Relaxed structures from a DFT study of cyclo[CH2CH2CHCHCH] adsorbed on W(110)

They can include metastable forms and reference structures, such as a clean host or a free molecule. Learned potentials proposed many of the starting structures, and made any amorphous part.

A slab (C5H7W64), relaxed in rev-vdW-DF2 with the first 32 atoms held:
76
Lattice="10.9878 0 0 -3.6626 10.3594 0 0 0 25" pbc="T T F"
W 0 0 6
W 2.747 0 6
W 5.494 0 6
W 8.241 0 6
W -0.916 2.59 6
W 1.831 2.59 6
W 4.578 2.59 6
W 7.325 2.59 6
W -1.831 5.18 6
W 0.916 5.18 6
W 3.663 5.18 6
W 6.41 5.18 6
W -2.747 7.769 6
W 0 7.769 6
W 2.747 7.769 6
W 5.494 7.769 6
W 0.916 1.295 8.243
W 3.663 1.295 8.243
W 6.41 1.295 8.243
W 9.156 1.295 8.243
W 0 3.885 8.243
W 2.747 3.885 8.243
W 5.494 3.885 8.243
W 8.241 3.885 8.243
W -0.916 6.475 8.243
W 1.831 6.475 8.243
W 4.578 6.475 8.243
W 7.325 6.475 8.243
W -1.831 9.064 8.243
W 0.916 9.064 8.243
W 3.663 9.064 8.243
W 6.41 9.064 8.243
W 2.732 0.008 10.499
W 1.812 2.597 10.508
W 4.576 2.587 10.483
W 7.315 2.594 10.48
W 10.072 2.581 10.482
W -1.814 5.174 10.501
W 0.923 5.2 10.467
W 3.674 5.172 10.482
W 6.419 5.172 10.489
W -2.74 7.767 10.491
W -0.009 7.784 10.485
W 2.751 7.768 10.498
W 5.497 7.765 10.492
W 4.575 10.35 10.489
W -3.65 10.352 10.489
W 1.829 10.358 10.494
W 9.123 1.222 12.594
W 2.798 3.895 12.633
W 1.868 6.482 12.619
W 0.91 1.315 12.726
W 3.66 1.299 12.661
W 6.388 1.292 12.659
W -0.018 3.869 12.742
W 5.508 3.88 12.663
W 8.229 3.861 12.683
W -0.924 6.465 12.688
W 4.593 6.475 12.661
W 7.329 6.459 12.655
W 6.418 9.042 12.66
W -1.838 9.074 12.667
W 0.91 9.069 12.655
W 3.656 9.057 12.668
C -1.127 3.776 14.589
C -0.466 5.11 14.649
C 0.023 2.829 14.784
H -1.189 5.958 14.816
H -0.236 1.782 15.033
H 8.821 3.602 14.965
H 1.588 5.613 15.287
H 2.068 3.285 15.465
C 0.709 5.034 15.624
C 1.021 3.514 15.73
H 0.415 5.442 16.607
H 0.87 3.163 16.767

A slab (C5H7W64), relaxed in rev-vdW-DF2 with the first 32 atoms held:
76
Lattice="10.9878 0 0 -3.6626 10.3594 0 0 0 25" pbc="T T F"
W 0 0 6
W 2.747 0 6
W 5.494 0 6
W 8.241 0 6
W -0.916 2.59 6
W 1.831 2.59 6
W 4.578 2.59 6
W 7.325 2.59 6
W -1.831 5.18 6
W 0.916 5.18 6
W 3.663 5.18 6
W 6.41 5.18 6
W -2.747 7.769 6
W 0 7.769 6
W 2.747 7.769 6
W 5.494 7.769 6
W 0.916 1.295 8.243
W 3.663 1.295 8.243
W 6.41 1.295 8.243
W 9.156 1.295 8.243
W 0 3.885 8.243
W 2.747 3.885 8.243
W 5.494 3.885 8.243
W 8.241 3.885 8.243
W -0.916 6.475 8.243
W 1.831 6.475 8.243
W 4.578 6.475 8.243
W 7.325 6.475 8.243
W -1.831 9.064 8.243
W 0.916 9.064 8.243
W 3.663 9.064 8.243
W 6.41 9.064 8.243
W 2.733 0.016 10.501
W 5.482 0.01 10.495
W 8.231 0.006 10.494
W -0.898 2.579 10.513
W 1.833 2.605 10.491
W 4.577 2.591 10.495
W 7.326 2.59 10.491
W -1.813 5.164 10.494
W 0.923 5.178 10.482
W 3.682 5.194 10.471
W 6.416 5.176 10.49
W -0.003 7.773 10.479
W 2.744 7.778 10.488
W 5.491 7.767 10.496
W 8.243 7.76 10.479
W 7.309 10.34 10.46
W 2.769 3.949 12.644
W 8.239 3.875 12.646
W -0.89 6.473 12.648
W 1.835 6.535 12.63
W -1.839 9.018 12.637
W 6.391 9.051 12.631
W 0.885 1.205 12.746
W 3.632 1.281 12.711
W 6.389 1.298 12.668
W 9.122 1.28 12.655
W 5.498 3.885 12.653
W 4.59 6.474 12.653
W 7.334 6.462 12.656
W 0.892 9.087 12.663
W 3.649 9.065 12.668
W 0.033 3.898 12.768
C 2.09 1.977 14.525
C 1.635 3.43 14.526
H -0.635 3.883 14.636
H 2.385 4.16 14.918
C 0.894 1.204 14.961
H 3.077 1.736 14.99
C 0.303 3.535 15.261
H 1.074 0.209 15.382
H 9.913 1.877 15.707
C -0.002 2.123 15.783
H 0.311 4.322 16.029
H 0.273 2.066 16.854

A slab (C5H7W64), relaxed in rev-vdW-DF2 with the first 32 atoms held:
76
Lattice="10.9878 0 0 -3.6626 10.3594 0 0 0 25" pbc="T T F"
W 0 0 6
W 2.747 0 6
W 5.494 0 6
W 8.241 0 6
W -0.916 2.59 6
W 1.831 2.59 6
W 4.578 2.59 6
W 7.325 2.59 6
W -1.831 5.18 6
W 0.916 5.18 6
W 3.663 5.18 6
W 6.41 5.18 6
W -2.747 7.769 6
W 0 7.769 6
W 2.747 7.769 6
W 5.494 7.769 6
W 0.916 1.295 8.243
W 3.663 1.295 8.243
W 6.41 1.295 8.243
W 9.156 1.295 8.243
W 0 3.885 8.243
W 2.747 3.885 8.243
W 5.494 3.885 8.243
W 8.241 3.885 8.243
W -0.916 6.475 8.243
W 1.831 6.475 8.243
W 4.578 6.475 8.243
W 7.325 6.475 8.243
W -1.831 9.064 8.243
W 0.916 9.064 8.243
W 3.663 9.064 8.243
W 6.41 9.064 8.243
W 2.746 0 10.491
W 5.495 -0.001 10.495
W 10.97 0.011 10.513
W -0.899 2.61 10.46
W 1.841 2.583 10.494
W 4.589 2.579 10.495
W 7.339 2.574 10.501
W -1.834 5.19 10.479
W 0.918 5.182 10.496
W 3.665 5.172 10.488
W 6.412 5.176 10.479
W -0.007 7.773 10.49
W 2.727 7.755 10.471
W 5.487 7.771 10.482
W 8.222 7.785 10.494
W 4.576 10.344 10.491
W 0.018 3.898 12.631
W 8.249 3.932 12.637
W 4.575 6.414 12.631
W 7.3 6.476 12.648
W 3.641 9 12.644
W -1.83 9.074 12.646
W 0.95 1.309 12.655
W 3.683 1.292 12.668
W 6.44 1.31 12.711
W 9.187 1.385 12.746
W 2.76 3.885 12.668
W 5.517 3.862 12.663
W -0.924 6.487 12.656
W 1.82 6.475 12.654
W 0.911 9.065 12.653
W 6.375 9.052 12.767
C 7.982 0.616 14.525
C 4.772 9.522 14.525
H 7.039 9.062 14.638
H 4.02 8.793 14.916
H 6.994 0.858 14.989
C 9.178 1.388 14.96
C 6.103 9.415 15.261
H 8.999 2.381 15.383
H 0.159 0.71 15.704
C 10.073 0.467 15.783
H 6.093 8.63 16.031
H 9.801 0.526 16.854

A slab (C5H7W64), relaxed in rev-vdW-DF2 with the first 32 atoms held:
76
Lattice="10.9878 0 0 -3.6626 10.3594 0 0 0 25" pbc="T T F"
W 0 0 6
W 2.747 0 6
W 5.494 0 6
W 8.241 0 6
W -0.916 2.59 6
W 1.831 2.59 6
W 4.578 2.59 6
W 7.325 2.59 6
W -1.831 5.18 6
W 0.916 5.18 6
W 3.663 5.18 6
W 6.41 5.18 6
W -2.747 7.769 6
W 0 7.769 6
W 2.747 7.769 6
W 5.494 7.769 6
W 0.916 1.295 8.243
W 3.663 1.295 8.243
W 6.41 1.295 8.243
W 9.156 1.295 8.243
W 0 3.885 8.243
W 2.747 3.885 8.243
W 5.494 3.885 8.243
W 8.241 3.885 8.243
W -0.916 6.475 8.243
W 1.831 6.475 8.243
W 4.578 6.475 8.243
W 7.325 6.475 8.243
W -1.831 9.064 8.243
W 0.916 9.064 8.243
W 3.663 9.064 8.243
W 6.41 9.064 8.243
W 5.477 0.007 10.498
W 8.233 0.006 10.486
W 10.985 0.001 10.486
W -0.916 2.59 10.485
W 1.843 2.579 10.494
W 4.574 2.587 10.482
W 7.311 2.603 10.506
W -1.824 5.176 10.493
W 0.921 5.175 10.488
W 3.679 5.165 10.495
W 6.425 5.194 10.465
W -2.746 7.768 10.495
W 0.005 7.766 10.492
W 2.747 7.767 10.48
W 5.492 7.773 10.484
W -0.929 10.343 10.467
W 0.918 1.286 12.643
W 4.584 6.494 12.638
W 7.334 6.474 12.637
W 0.914 9.036 12.648
W -1.827 9.066 12.645
W 6.453 1.255 12.679
W 9.163 1.295 12.654
W 0.011 3.88 12.66
W 2.745 3.887 12.675
W 8.263 3.893 12.663
W -0.905 6.468 12.664
W 1.841 6.458 12.657
W 3.663 9.046 12.652
W 6.412 9.068 12.655
W 3.671 1.268 12.762
W 5.527 3.912 12.771
C 4.051 3.062 14.484
H 6.415 1.017 14.719
C 4.21 1.581 14.833
H 3.091 3.548 14.836
C 5.311 3.766 14.932
H 5.145 4.777 15.326
C 5.609 1.434 15.426
H 3.413 1.183 15.479
C 6.039 2.828 15.888
H 7.133 2.956 15.888
H 5.646 0.661 16.21
H 5.68 3 16.921

A slab (C5H7W64), relaxed in rev-vdW-DF2 with the first 32 atoms held:
76
Lattice="10.9878 0 0 -3.6626 10.3594 0 0 0 25" pbc="T T F"
W 0 0 6
W 2.747 0 6
W 5.494 0 6
W 8.241 0 6
W -0.916 2.59 6
W 1.831 2.59 6
W 4.578 2.59 6
W 7.325 2.59 6
W -1.831 5.18 6
W 0.916 5.18 6
W 3.663 5.18 6
W 6.41 5.18 6
W -2.747 7.769 6
W 0 7.769 6
W 2.747 7.769 6
W 5.494 7.769 6
W 0.916 1.295 8.243
W 3.663 1.295 8.243
W 6.41 1.295 8.243
W 9.156 1.295 8.243
W 0 3.885 8.243
W 2.747 3.885 8.243
W 5.494 3.885 8.243
W 8.241 3.885 8.243
W -0.916 6.475 8.243
W 1.831 6.475 8.243
W 4.578 6.475 8.243
W 7.325 6.475 8.243
W -1.831 9.064 8.243
W 0.916 9.064 8.243
W 3.663 9.064 8.243
W 6.41 9.064 8.243
W 5.486 0.002 10.494
W 8.225 0.011 10.496
W 10.98 -0.001 10.489
W -0.911 2.587 10.478
W 1.847 2.584 10.498
W 4.588 2.577 10.495
W 7.325 2.599 10.493
W -1.825 5.176 10.492
W 0.921 5.173 10.486
W 3.676 5.171 10.495
W 6.419 5.193 10.462
W -2.744 7.772 10.493
W 0.002 7.765 10.491
W 2.75 7.766 10.475
W 5.49 7.773 10.491
W -0.924 10.353 10.48
W 0.888 1.282 12.631
W 8.271 3.892 12.629
W 4.577 6.495 12.648
W 7.323 6.476 12.64
W 0.918 9.018 12.634
W 3.662 1.251 12.735
W 9.147 1.296 12.651
W 0.01 3.876 12.656
W 2.739 3.915 12.655
W 5.48 3.898 12.729
W -0.913 6.47 12.662
W 1.838 6.477 12.653
W -1.845 9.05 12.65
W 3.655 9.057 12.651
W 6.411 9.066 12.664
W 6.381 1.312 12.753
H 2.765 1.501 14.44
C 5.098 1.364 14.711
C 5.914 2.619 14.707
C 4.976 3.772 14.876
H 2.75 3.73 15.12
H 5.515 0.49 15.221
C 3.687 1.729 15.161
H 6.871 2.635 15.238
H 5.398 4.639 15.396
C 3.683 3.229 15.483
H 3.361 1.081 15.988
H 3.672 3.384 16.578
